Relaxed structures from a DFT study of C on Si's site in SiGe (F-43m)

They can include metastable forms and reference structures, such as a clean host or a free molecule. Learned potentials proposed many of the starting structures, and made any amorphous part.

A periodic cell (CGe128Si127), relaxed in HSE06:
256
Lattice="-11.1025 11.1025 11.1025 11.1025 -11.1025 11.1025 11.1025 11.1025 -11.1025" pbc="T T T"
Si 9.714 9.714 -9.714
Ge 8.326 8.326 -8.324
Ge 11.098 11.103 -8.322
Si 9.712 6.939 -6.937
Si 6.935 9.714 -6.934
Si 12.489 9.714 -6.939
Si 9.705 12.49 -6.929
Ge 11.1 8.326 -5.551
Ge 8.324 5.554 -5.548
Ge 5.545 8.332 -5.542
Ge 8.309 11.104 -5.533
Ge 5.551 13.88 -5.55
Si 4.163 4.168 -4.16
Si 9.712 4.165 -4.163
Si 6.935 6.942 -4.16
Si 12.489 6.911 -4.191
Si 4.156 9.722 -4.151
Si 9.71 9.714 -4.16
Si 4.165 15.268 -4.163
Si 6.911 12.491 -4.135
Ge 2.776 2.776 -2.775
Ge 8.326 2.778 -2.777
Ge 16.648 5.546 -2.784
Ge 5.546 5.56 -2.77
Ge 11.1 5.551 -2.777
Ge 8.318 8.332 -2.77
Ge 13.876 8.309 -2.793
Ge 2.779 13.882 -2.772
Ge 2.768 8.373 -2.729
Ge 5.504 11.109 -2.729
Si 9.715 1.389 -1.389
Si 15.265 1.387 -1.389
Si 1.387 4.164 -1.387
Si 6.935 4.168 -1.388
Si 12.489 4.163 -1.389
Si 18.038 4.164 -1.392
Si 9.71 6.943 -1.388
Si 15.266 6.936 -1.392
Si 4.156 6.951 -1.38
Si 6.927 9.722 -1.38
Si 12.49 9.705 -1.397
Si 1.376 9.78 -1.322
Si 4.097 12.502 -1.322
Si 1.399 15.2 -1.322
Ge 8.326 -0.001 -0.001
Ge 19.429 -0.001 0
Ge 5.551 2.777 0
Ge 11.098 2.78 0.001
Ge 16.653 2.776 -0.001
Ge 2.772 5.555 0.003
Ge 8.309 5.569 0.002
Ge 13.878 5.551 -0.001
Ge 11.101 8.327 0
Ge 5.504 8.373 0.007
Ge 8.323 11.105 0.003
Ge 5.547 13.882 -0.004
Ge 2.779 16.651 -0.004
Ge 0.002 19.426 0.003
Ge 2.594 11.283 0.181
Ge 0.18 13.698 0.181
Si 4.163 -1.389 1.387
Si 1.387 1.388 1.388
Si 6.939 1.388 1.388
Si 12.49 1.388 1.388
Si 18.041 1.388 1.388
Si -1.388 4.165 1.387
Si 4.163 4.165 1.389
Si 9.705 4.173 1.387
Si 15.275 4.173 1.389
Si 1.387 6.948 1.388
Si 12.49 6.939 1.388
Si 6.911 6.967 1.389
Si 9.713 9.715 1.389
Si -1.323 9.78 1.376
Si 4.097 9.78 1.4
C 1.387 12.49 1.388
Si 6.93 12.49 1.388
Si -1.323 15.2 1.4
Si 4.097 15.201 1.376
Si 1.387 18.033 1.388
Ge 0.18 11.283 2.596
Ge 2.594 13.698 2.595
Ge 13.878 -2.776 2.777
Ge 5.551 -0.001 2.776
Ge 11.098 -0.004 2.775
Ge 16.653 -0.001 2.777
Ge -2.776 2.777 2.777
Ge 2.779 2.775 2.78
Ge 8.326 2.776 2.777
Ge 13.882 2.78 2.775
Ge 0.002 5.554 2.773
Ge 5.551 5.552 2.778
Ge 11.101 5.551 2.777
Ge 2.779 8.33 2.78
Ge 8.325 8.327 2.778
Ge -2.73 8.373 2.769
Ge 5.548 11.099 2.78
Ge 11.103 11.098 2.78
Ge -2.773 13.882 2.78
Ge 8.323 13.875 2.773
Ge 5.504 16.607 2.769
Ge -0.005 16.651 2.779
Ge 2.772 19.426 2.773
Si 1.399 9.78 4.098
Si -1.323 12.502 4.098
Si 4.097 12.479 4.098
Si 1.375 15.201 4.098
Si 15.266 -4.16 4.168
Si 6.935 -1.392 4.164
Si 12.489 -1.388 4.165
Si 4.172 1.388 4.173
Si 9.715 1.387 4.165
Si 15.265 1.388 4.165
Si -4.161 4.168 4.164
Si 1.388 4.164 4.163
Si 6.942 4.164 4.168
Si 12.491 4.163 4.165
Si 4.165 6.939 4.166
Si 9.714 6.936 4.168
Si -1.381 6.951 4.157
Si -4.152 9.722 4.156
Si 6.939 9.713 4.166
Si 12.489 9.705 4.173
Si 9.713 12.49 4.163
Si -4.164 15.268 4.165
Si 6.926 15.259 4.156
Si 4.156 18.03 4.156
Ge 5.545 -2.784 5.546
Ge -2.771 5.56 5.546
Ge -5.543 8.332 5.546
Ge 0.006 8.373 5.505
Ge -2.73 11.109 5.505
Ge 2.779 11.099 5.548
Ge -0.004 13.882 5.548
Ge 5.504 13.871 5.505
Ge 2.768 16.607 5.505
Ge 13.876 -5.534 5.569
Ge 11.1 -2.776 5.553
Ge 2.776 -0.001 5.552
Ge 8.326 -0.002 5.553
Ge 13.875 0.003 5.555
Ge -0.001 2.777 5.552
Ge 5.568 2.774 5.569
Ge 11.105 2.773 5.555
Ge 8.331 5.546 5.56
Ge 2.777 5.553 5.552
Ge 13.88 5.551 5.553
Ge 5.553 8.324 5.554
Ge 11.103 8.309 5.569
Ge 8.325 11.1 5.552
Ge -5.551 13.881 5.552
Si 6.935 -4.166 6.936
Si 4.163 -1.392 6.936
Si 9.712 -1.39 6.939
Si 1.387 1.388 6.939
Si 12.49 1.388 6.948
Si -1.389 4.168 6.936
Si 4.167 4.164 6.943
Si -4.161 6.942 6.936
Si 6.942 6.936 6.942
Si 1.388 6.967 6.912
Si -6.935 9.714 6.936
Si -1.381 9.722 6.928
Si 4.164 9.713 6.939
Si 9.714 9.71 6.943
Si -4.136 12.491 6.912
Si 1.387 12.49 6.931
Si 6.911 12.489 6.911
Si 4.156 15.259 6.927
Si 12.489 -4.136 6.967
Si 6.966 1.387 6.967
Si 9.721 4.156 6.951
Si 12.491 6.911 6.967
Ge 11.1 -5.55 8.327
Ge 8.324 -2.779 8.324
Ge -0.002 -0.001 8.327
Ge 5.552 -0.002 8.327
Ge 11.098 -0.004 8.33
Ge -2.777 2.778 8.327
Ge 2.776 2.776 8.327
Ge 5.559 5.546 8.332
Ge -5.549 5.554 8.324
Ge 0.001 5.569 8.31
Ge -8.325 8.326 8.327
Ge -2.771 8.332 8.318
Ge 2.777 8.327 8.326
Ge 8.331 8.318 8.332
Ge -5.534 11.104 8.31
Ge 0.002 11.105 8.324
Ge 5.551 11.1 8.326
Ge 2.772 13.875 8.324
Ge 8.309 13.877 8.31
Ge 8.373 2.769 8.374
Ge 11.109 5.505 8.374
Si 9.712 -4.164 9.713
Si 6.938 -1.39 9.713
Si -1.39 1.389 9.715
Si 4.164 1.387 9.715
Si -4.164 4.165 9.713
Si 1.386 4.173 9.706
Si 6.95 4.156 9.722
Si -6.938 6.939 9.713
Si -1.389 6.943 9.711
Si 4.167 6.936 9.715
Si 9.721 6.927 9.722
Si -9.715 9.714 9.715
Si -4.161 9.714 9.711
Si 1.388 9.715 9.714
Si 6.942 9.711 9.715
Si -6.93 12.49 9.705
Si 9.704 12.491 9.705
Si 9.78 1.376 9.78
Ge 11.097 -8.327 11.098
Ge 8.326 -5.55 11.1
Ge 5.552 -2.776 11.1
Ge 11.098 -2.772 11.099
Ge 2.774 -0.004 11.098
Ge 8.329 -0.004 11.099
Ge 0 2.78 11.099
Ge 5.554 2.773 11.106
Ge 8.373 5.505 11.11
Ge -2.777 5.551 11.1
Ge 2.776 5.551 11.102
Ge -5.552 8.326 11.1
Ge -0.001 8.327 11.102
Ge 5.568 8.31 11.104
Ge -8.323 11.103 11.098
Ge 2.779 11.098 11.103
Si 6.966 -4.136 12.49
Si 4.164 -1.388 12.49
Si 1.387 1.388 12.491
Si 6.947 1.388 12.491
Si -1.39 4.163 12.49
Si 4.164 4.163 12.491
Si -4.192 6.911 12.49
Si 1.387 6.939 12.491
Si 6.966 6.911 12.492
Si -1.398 9.705 12.491
Si 4.172 9.705 12.49
Ge 5.568 -5.534 13.877
Ge 2.776 -2.776 13.879
Ge 5.554 0.003 13.876
Ge 2.774 2.78 13.883
Ge -0.002 5.551 13.879
Ge 5.552 5.551 13.881
Ge -2.794 8.309 13.877
Si 4.167 -4.16 15.267
Si 4.164 1.389 15.266
Si 1.388 4.173 15.276
Si -1.393 6.935 15.267
Ge -2.785 5.546 16.649
Ge 2.776 -0.001 16.654
Ge -0.002 2.776 16.654
Si 1.387 1.388 18.042
Si -1.393 4.164 18.038
Ge -0.001 -0.001 19.43

A periodic cell (CGe128Si127), relaxed in DD-r2SCAN (7.7% exact exchange):
256
Lattice="-11.077 11.077 11.077 11.077 -11.077 11.077 11.077 11.077 -11.077" pbc="T T T"
Si 9.692 9.691 -9.691
Ge 8.307 8.307 -8.305
Ge 11.072 11.078 -8.303
Si 9.69 6.924 -6.921
Si 6.919 9.692 -6.919
Si 12.46 9.691 -6.923
Si 9.683 12.461 -6.914
Ge 8.304 5.542 -5.535
Ge 5.533 8.313 -5.53
Ge 11.074 8.307 -5.538
Ge 8.29 11.078 -5.521
Ge 5.538 13.849 -5.537
Si 9.69 4.156 -4.153
Si 6.919 6.926 -4.15
Si 12.46 6.896 -4.18
Si 4.155 15.233 -4.154
Si 4.153 4.158 -4.15
Si 4.146 9.7 -4.142
Si 9.688 9.692 -4.15
Si 6.896 12.463 -4.127
Ge 2.769 2.77 -2.769
Ge 8.307 2.772 -2.77
Ge 5.533 5.547 -2.764
Ge 11.074 5.539 -2.77
Ge 16.61 5.533 -2.778
Ge 8.299 8.313 -2.764
Ge 13.844 8.291 -2.786
Ge 2.773 13.85 -2.767
Ge 2.762 8.353 -2.724
Ge 5.493 11.084 -2.724
Si 9.692 1.386 -1.385
Si 15.23 1.384 -1.385
Si 1.383 4.155 -1.384
Si 6.919 4.158 -1.384
Si 12.46 4.154 -1.385
Si 17.996 4.154 -1.389
Si 4.146 6.935 -1.377
Si 9.688 6.927 -1.384
Si 15.23 6.919 -1.389
Si 6.911 9.7 -1.377
Si 12.462 9.683 -1.394
Si 1.372 9.756 -1.321
Si 4.09 12.474 -1.321
Si 1.396 15.168 -1.321
Ge 8.307 0 -0.001
Ge 19.384 -0.001 0
Ge 5.538 2.77 0
Ge 11.072 2.773 0.001
Ge 16.615 2.77 -0.001
Ge 2.766 5.542 0.003
Ge 13.846 5.538 -0.001
Ge 8.29 5.555 0.002
Ge 11.076 8.308 0
Ge 5.493 8.353 0.007
Ge 8.304 11.08 0.003
Ge 5.535 13.85 -0.004
Ge 2.773 16.613 -0.004
Ge 0.002 19.382 0.003
Ge 2.593 11.253 0.176
Ge 0.175 13.671 0.176
Si 4.153 -1.386 1.384
Si 1.384 1.385 1.385
Si 6.923 1.385 1.385
Si 12.461 1.385 1.385
Si 18 1.385 1.385
Si -1.385 4.155 1.384
Si 4.153 4.155 1.386
Si 9.683 4.163 1.384
Si 15.24 4.163 1.385
Si 1.384 6.931 1.385
Si 6.896 6.95 1.386
Si 12.461 6.923 1.385
Si 9.691 9.693 1.386
Si -1.322 9.756 1.373
Si 4.09 9.756 1.397
C 1.384 12.462 1.385
Si 6.915 12.462 1.385
Si -1.322 15.167 1.397
Si 4.09 15.168 1.373
Si 1.384 17.992 1.385
Ge 0.175 11.253 2.594
Ge 2.593 13.671 2.594
Ge 13.846 -2.769 2.77
Ge 5.538 -0.001 2.77
Ge 11.072 -0.004 2.769
Ge 16.615 0 2.77
Ge -2.77 2.77 2.77
Ge 2.773 2.769 2.774
Ge 8.307 2.77 2.77
Ge 13.85 2.773 2.769
Ge 0.002 5.542 2.767
Ge 5.538 5.539 2.772
Ge 11.076 5.538 2.77
Ge 2.773 8.31 2.774
Ge 8.306 8.307 2.772
Ge -2.725 8.353 2.763
Ge 5.535 11.073 2.774
Ge 11.077 11.073 2.774
Ge 8.304 13.844 2.767
Ge -2.768 13.85 2.774
Ge -0.005 16.613 2.774
Ge 5.493 16.571 2.763
Ge 2.766 19.382 2.767
Si -1.378 6.935 4.147
Si -4.143 9.699 4.147
Si 1.396 9.756 4.091
Si 4.09 12.449 4.091
Si -1.322 12.474 4.091
Si 1.372 15.167 4.091
Si 6.911 15.224 4.147
Si 4.146 17.988 4.147
Si 15.23 -4.15 4.158
Si 6.919 -1.389 4.154
Si 12.46 -1.384 4.155
Si 4.163 1.385 4.163
Si 9.692 1.384 4.155
Si 15.23 1.385 4.155
Si -4.151 4.158 4.154
Si 1.385 4.155 4.154
Si 6.926 4.154 4.158
Si 12.462 4.153 4.155
Si 4.155 6.923 4.156
Si 9.692 6.919 4.158
Si 6.923 9.69 4.156
Si 12.46 9.683 4.163
Si 9.691 12.461 4.154
Si -4.155 15.233 4.156
Ge 5.533 -2.778 5.534
Ge 11.074 -2.77 5.54
Ge 2.769 -0.001 5.539
Ge 8.307 -0.003 5.54
Ge 13.843 0.003 5.542
Ge -0.001 2.77 5.539
Ge 11.079 2.767 5.542
Ge -2.765 5.547 5.534
Ge 2.771 5.539 5.539
Ge 8.312 5.533 5.547
Ge 13.848 5.539 5.54
Ge -5.53 8.313 5.534
Ge 5.541 8.305 5.542
Ge 0.006 8.353 5.494
Ge -2.725 11.084 5.494
Ge 2.773 11.073 5.537
Ge 8.306 11.074 5.539
Ge -5.538 13.849 5.539
Ge 5.493 13.839 5.494
Ge -0.005 13.85 5.537
Ge 2.762 16.57 5.494
Ge 13.844 -5.522 5.556
Ge 5.555 2.768 5.556
Ge 11.078 8.291 5.556
Si 6.919 -4.157 6.92
Si 4.153 -1.389 6.92
Si 9.69 -1.387 6.923
Si 1.384 1.385 6.923
Si 12.461 1.385 6.931
Si 9.699 4.147 6.935
Si -1.385 4.158 6.92
Si 4.158 4.154 6.927
Si -4.151 6.926 6.92
Si 1.386 6.95 6.897
Si 6.926 6.92 6.927
Si 12.463 6.896 6.95
Si -6.92 9.692 6.92
Si -1.378 9.699 6.912
Si 4.155 9.691 6.924
Si 9.692 9.688 6.927
Si -4.128 12.463 6.897
Si 1.384 12.462 6.916
Si 6.896 12.46 6.897
Si 4.146 15.224 6.912
Si 12.46 -4.127 6.95
Si 6.949 1.383 6.95
Ge 11.074 -5.538 8.308
Ge 8.304 -2.772 8.305
Ge -0.001 0 8.308
Ge 5.539 -0.003 8.308
Ge 11.072 -0.004 8.31
Ge -2.771 2.772 8.308
Ge 2.77 2.77 8.308
Ge -5.536 5.541 8.305
Ge 5.547 5.533 8.313
Ge 0.001 5.555 8.291
Ge -8.306 8.307 8.308
Ge -2.765 8.313 8.299
Ge 2.771 8.308 8.307
Ge 8.312 8.299 8.313
Ge -5.522 11.078 8.291
Ge 0.002 11.08 8.305
Ge 5.538 11.075 8.307
Ge 2.766 13.844 8.305
Ge 8.29 13.845 8.291
Ge 8.352 2.763 8.353
Ge 11.083 5.494 8.353
Si 9.69 -4.154 9.691
Si 6.922 -1.387 9.691
Si -1.386 1.386 9.693
Si 4.154 1.384 9.693
Si 6.934 4.147 9.7
Si -4.154 4.156 9.691
Si 1.384 4.163 9.683
Si -6.922 6.924 9.691
Si -1.385 6.927 9.688
Si 4.157 6.919 9.693
Si 9.699 6.911 9.7
Si -9.692 9.691 9.693
Si -4.151 9.692 9.688
Si 1.385 9.693 9.692
Si 6.926 9.688 9.692
Si -6.914 12.461 9.683
Si 9.683 12.462 9.683
Si 9.755 1.372 9.756
Ge 11.072 -8.308 11.073
Ge 8.307 -5.538 11.075
Ge 5.539 -2.769 11.075
Ge 11.072 -2.767 11.073
Ge 2.768 -0.004 11.073
Ge 8.309 -0.004 11.073
Ge 0 2.774 11.073
Ge 5.541 2.767 11.08
Ge -2.771 5.539 11.075
Ge 2.77 5.538 11.077
Ge 8.352 5.493 11.084
Ge -5.539 8.307 11.075
Ge -0.001 8.308 11.076
Ge 5.555 8.291 11.079
Ge -8.304 11.078 11.073
Ge 2.773 11.073 11.078
Si 6.949 -4.127 12.46
Si 4.154 -1.384 12.461
Si 1.384 1.385 12.462
Si 6.93 1.385 12.462
Si -1.386 4.153 12.461
Si 4.154 4.153 12.463
Si -4.181 6.896 12.46
Si 1.384 6.923 12.462
Si 6.949 6.896 12.463
Si -1.395 9.683 12.462
Si 4.163 9.683 12.461
Ge 5.555 -5.522 13.845
Ge 2.77 -2.769 13.847
Ge 5.541 0.003 13.844
Ge -0.002 5.538 13.847
Ge 5.539 5.539 13.849
Ge -2.787 8.291 13.845
Ge 2.768 2.773 13.851
Si 4.157 -4.15 15.231
Si 4.154 1.385 15.231
Si 1.384 4.163 15.24
Si -1.389 6.919 15.231
Ge 2.77 0 16.616
Ge -0.002 2.77 16.616
Ge -2.778 5.533 16.611
Si 1.384 1.385 18
Si -1.389 4.154 17.997
Ge -0.001 -0.001 19.385

A periodic cell (CGe128Si127), relaxed in r2SCAN:
256
Lattice="-11.0935 11.0935 11.0935 11.0935 -11.0935 11.0935 11.0935 11.0935 -11.0935" pbc="T T T"
Si 9.707 9.706 -9.706
Ge 8.319 8.319 -8.317
Ge 11.089 11.094 -8.316
Si 9.704 6.934 -6.931
Si 6.929 9.707 -6.929
Si 12.479 9.706 -6.934
Si 9.697 12.48 -6.924
Ge 8.317 5.55 -5.544
Ge 5.541 8.325 -5.538
Ge 11.09 8.319 -5.546
Ge 8.303 11.095 -5.53
Ge 5.546 13.869 -5.545
Si 4.16 4.164 -4.156
Si 9.704 4.162 -4.159
Si 6.93 6.936 -4.157
Si 12.478 6.907 -4.186
Si 9.702 9.707 -4.156
Si 4.161 15.255 -4.16
Si 4.153 9.714 -4.148
Si 6.906 12.482 -4.133
Ge 2.773 2.774 -2.773
Ge 8.319 2.776 -2.774
Ge 11.09 5.547 -2.774
Ge 16.634 5.542 -2.782
Ge 5.541 5.555 -2.768
Ge 8.311 8.325 -2.768
Ge 13.865 8.303 -2.79
Ge 2.777 13.871 -2.771
Ge 2.766 8.365 -2.728
Ge 5.501 11.1 -2.728
Si 9.707 1.388 -1.387
Si 15.253 1.386 -1.387
Si 1.385 4.161 -1.386
Si 6.929 4.164 -1.387
Si 12.479 4.16 -1.387
Si 18.023 4.16 -1.391
Si 4.153 6.945 -1.379
Si 9.702 6.937 -1.387
Si 15.253 6.93 -1.391
Si 6.921 9.714 -1.379
Si 12.48 9.697 -1.396
Si 1.374 9.77 -1.323
Si 4.096 12.492 -1.323
Si 1.398 15.19 -1.323
Ge 8.32 0 -0.001
Ge 19.413 -0.001 0
Ge 5.546 2.774 0
Ge 11.089 2.778 0.001
Ge 16.64 2.774 -0.001
Ge 2.77 5.55 0.003
Ge 13.867 5.547 -0.001
Ge 8.303 5.564 0.002
Ge 11.092 8.32 0
Ge 5.501 8.365 0.007
Ge 8.316 11.096 0.003
Ge 5.544 13.871 -0.004
Ge 2.777 16.638 -0.004
Ge 0.002 19.411 0.003
Ge 2.598 11.268 0.175
Ge 0.174 13.692 0.175
Si 4.159 -1.388 1.386
Si 1.386 1.387 1.387
Si 6.933 1.387 1.387
Si 12.48 1.387 1.387
Si 18.026 1.387 1.387
Si -1.387 4.161 1.386
Si 4.159 4.161 1.388
Si 9.697 4.169 1.386
Si 15.262 4.169 1.387
Si 1.386 6.941 1.387
Si 12.48 6.933 1.387
Si 6.906 6.96 1.388
Si 9.705 9.707 1.388
Si -1.324 9.77 1.375
Si 4.096 9.77 1.399
C 1.386 12.48 1.387
Si 6.925 12.48 1.387
Si -1.324 15.19 1.399
Si 4.096 15.19 1.374
Si 1.386 18.019 1.387
Ge 0.174 11.268 2.599
Ge 2.598 13.692 2.598
Ge 13.867 -2.773 2.775
Ge 5.546 -0.001 2.774
Ge 11.089 -0.004 2.773
Ge 16.64 0 2.775
Ge -2.774 2.774 2.774
Ge 2.777 2.773 2.778
Ge 8.32 2.774 2.775
Ge 13.871 2.778 2.773
Ge 0.002 5.55 2.771
Ge 5.546 5.548 2.776
Ge 11.093 5.547 2.775
Ge 2.777 8.322 2.778
Ge 8.319 8.32 2.776
Ge -2.729 8.365 2.767
Ge 5.544 11.089 2.778
Ge 11.094 11.089 2.778
Ge -2.772 13.871 2.778
Ge 8.316 13.864 2.771
Ge -0.005 16.638 2.778
Ge 5.501 16.595 2.767
Ge 2.77 19.411 2.771
Si 1.398 9.77 4.097
Si -1.324 12.493 4.097
Si 4.096 12.468 4.097
Si 1.374 15.19 4.097
Si 15.253 -4.156 4.164
Si 6.929 -1.391 4.16
Si 12.479 -1.386 4.161
Si 4.169 1.387 4.17
Si 9.707 1.386 4.161
Si 15.253 1.387 4.161
Si -4.157 4.164 4.161
Si 1.387 4.161 4.16
Si 6.936 4.16 4.164
Si 12.48 4.16 4.161
Si -1.38 6.945 4.153
Si 4.161 6.933 4.162
Si 9.706 6.93 4.164
Si -4.149 9.714 4.153
Si 6.933 9.705 4.162
Si 12.479 9.697 4.17
Si 9.705 12.479 4.16
Si 6.921 15.247 4.153
Si -4.161 15.255 4.162
Si 4.152 18.015 4.153
Ge 5.541 -2.782 5.542
Ge 11.09 -2.774 5.548
Ge 2.773 -0.001 5.547
Ge 8.319 -0.003 5.548
Ge -0.001 2.774 5.547
Ge 11.096 2.771 5.55
Ge 2.775 5.548 5.547
Ge 13.869 5.547 5.548
Ge -2.769 5.555 5.542
Ge -5.539 8.325 5.542
Ge 5.549 8.317 5.55
Ge 0.006 8.365 5.502
Ge -2.729 11.1 5.502
Ge 2.777 11.089 5.545
Ge 8.318 11.091 5.547
Ge -5.546 13.869 5.547
Ge -0.005 13.871 5.545
Ge 5.501 13.86 5.502
Ge 2.766 16.595 5.502
Ge 13.865 -5.53 5.564
Ge 13.864 0.003 5.55
Ge 5.563 2.772 5.564
Ge 8.325 5.542 5.555
Ge 11.094 8.303 5.564
Si 6.93 -4.163 6.931
Si 4.16 -1.391 6.93
Si 9.704 -1.389 6.933
Si 1.386 1.387 6.934
Si 12.48 1.387 6.941
Si -1.387 4.164 6.93
Si 4.164 4.16 6.937
Si 9.713 4.153 6.945
Si -4.158 6.936 6.931
Si 6.936 6.93 6.937
Si 1.388 6.96 6.907
Si -6.93 9.707 6.93
Si -1.38 9.714 6.922
Si 4.161 9.705 6.934
Si 9.706 9.703 6.937
Si -4.134 12.482 6.907
Si 1.386 12.48 6.926
Si 6.906 12.479 6.907
Si 4.152 15.247 6.922
Si 12.478 -4.134 6.96
Si 6.959 1.385 6.96
Si 12.481 6.907 6.96
Ge 11.09 -5.546 8.32
Ge 8.317 -2.776 8.317
Ge -0.001 0 8.321
Ge 5.547 -0.002 8.32
Ge 11.089 -0.004 8.323
Ge -2.775 2.776 8.32
Ge 2.774 2.774 8.32
Ge -5.545 5.55 8.318
Ge 5.555 5.542 8.325
Ge 0.001 5.564 8.304
Ge -8.318 8.319 8.32
Ge -2.769 8.325 8.312
Ge 2.775 8.32 8.319
Ge 8.325 8.312 8.325
Ge -5.53 11.095 8.304
Ge 0.002 11.096 8.317
Ge 5.546 11.091 8.319
Ge 2.77 13.864 8.317
Ge 8.303 13.866 8.303
Ge 8.364 2.767 8.365
Ge 11.099 5.502 8.365
Si 9.704 -4.161 9.705
Si 6.932 -1.389 9.705
Si -1.388 1.387 9.708
Si 4.16 1.386 9.707
Si -4.16 4.162 9.705
Si 1.386 4.169 9.698
Si 6.944 4.153 9.714
Si -6.932 6.934 9.705
Si -1.387 6.937 9.703
Si 4.164 6.93 9.707
Si 9.713 6.922 9.714
Si -9.707 9.706 9.707
Si -4.157 9.707 9.703
Si 1.387 9.707 9.706
Si 6.936 9.703 9.707
Si -6.925 12.48 9.698
Si 9.697 12.481 9.698
Si 9.769 1.374 9.77
Ge 11.089 -8.321 11.089
Ge 8.319 -5.546 11.091
Ge 5.547 -2.774 11.091
Ge 11.089 -2.771 11.09
Ge 2.772 -0.004 11.089
Ge 8.322 -0.004 11.09
Ge 0 2.778 11.09
Ge 5.549 2.771 11.096
Ge -2.775 5.547 11.091
Ge 2.774 5.547 11.093
Ge 8.364 5.502 11.1
Ge -5.547 8.319 11.091
Ge -0.001 8.32 11.093
Ge 5.563 8.303 11.095
Ge -8.316 11.094 11.089
Ge 2.777 11.089 11.094
Si 6.959 -4.134 12.479
Si 4.16 -1.386 12.48
Si 1.386 1.387 12.48
Si 6.941 1.387 12.48
Si -1.388 4.16 12.48
Si 4.16 4.16 12.481
Si -4.187 6.907 12.479
Si 1.386 6.933 12.48
Si 6.959 6.907 12.482
Si -1.397 9.697 12.481
Si 4.169 9.697 12.48
Ge 5.563 -5.53 13.866
Ge 2.774 -2.773 13.868
Ge 5.549 0.003 13.864
Ge 2.772 2.778 13.871
Ge -0.001 5.547 13.868
Ge 5.547 5.547 13.87
Ge -2.791 8.303 13.866
Si 4.164 -4.157 15.254
Si 4.16 1.388 15.253
Si 1.387 4.169 15.263
Si -1.391 6.93 15.254
Ge 2.774 0 16.64
Ge -0.002 2.774 16.64
Ge -2.783 5.542 16.635
Si 1.386 1.387 18.027
Si -1.391 4.16 18.024
Ge -0.001 -0.001 19.414
